Relaxed crystal structures

ZrTa5C5H (Cm), no spin, relaxed in r2SCAN:
{"group": "Cm", "cell": {"a": 5.475, "b": 9.571, "c": 5.473, "beta": 109.29}, "sites": [["Zr", "2a", 0.239, 0, 0.76], ["Ta", "2a", 0.7526, 0, 0.2463], ["Ta", "4b", 0.2347, 0.1733, 0.2512], ["Ta", "4b", 0.7525, 0.1749, 0.7589], ["C", "2a", -0.0114, 0, 0.0066], ["C", "4b", -0.0015, 0.331, 0.0104], ["C", "4b", -0.0116, 0.1672, 0.4994], ["H", "2a", 0.504, 0, 0.5074]]}

Zr6C5H (C2/m), no spin, relaxed in r2SCAN:
{"group": "C2/m", "cell": {"a": 5.787, "b": 9.994, "c": 5.774, "beta": 109.57}, "sites": [["Zr", "8j", 0.2384, 0.1754, 0.2447], ["Zr", "4i", 0.2371, 0, 0.7641], ["C", "2a", 0, 0, 0], ["C", "4g", 0, 0.3325, 0], ["C", "4h", 0, 0.1674, 0.5], ["H", "2d", 0, 0.5, 0.5]]}
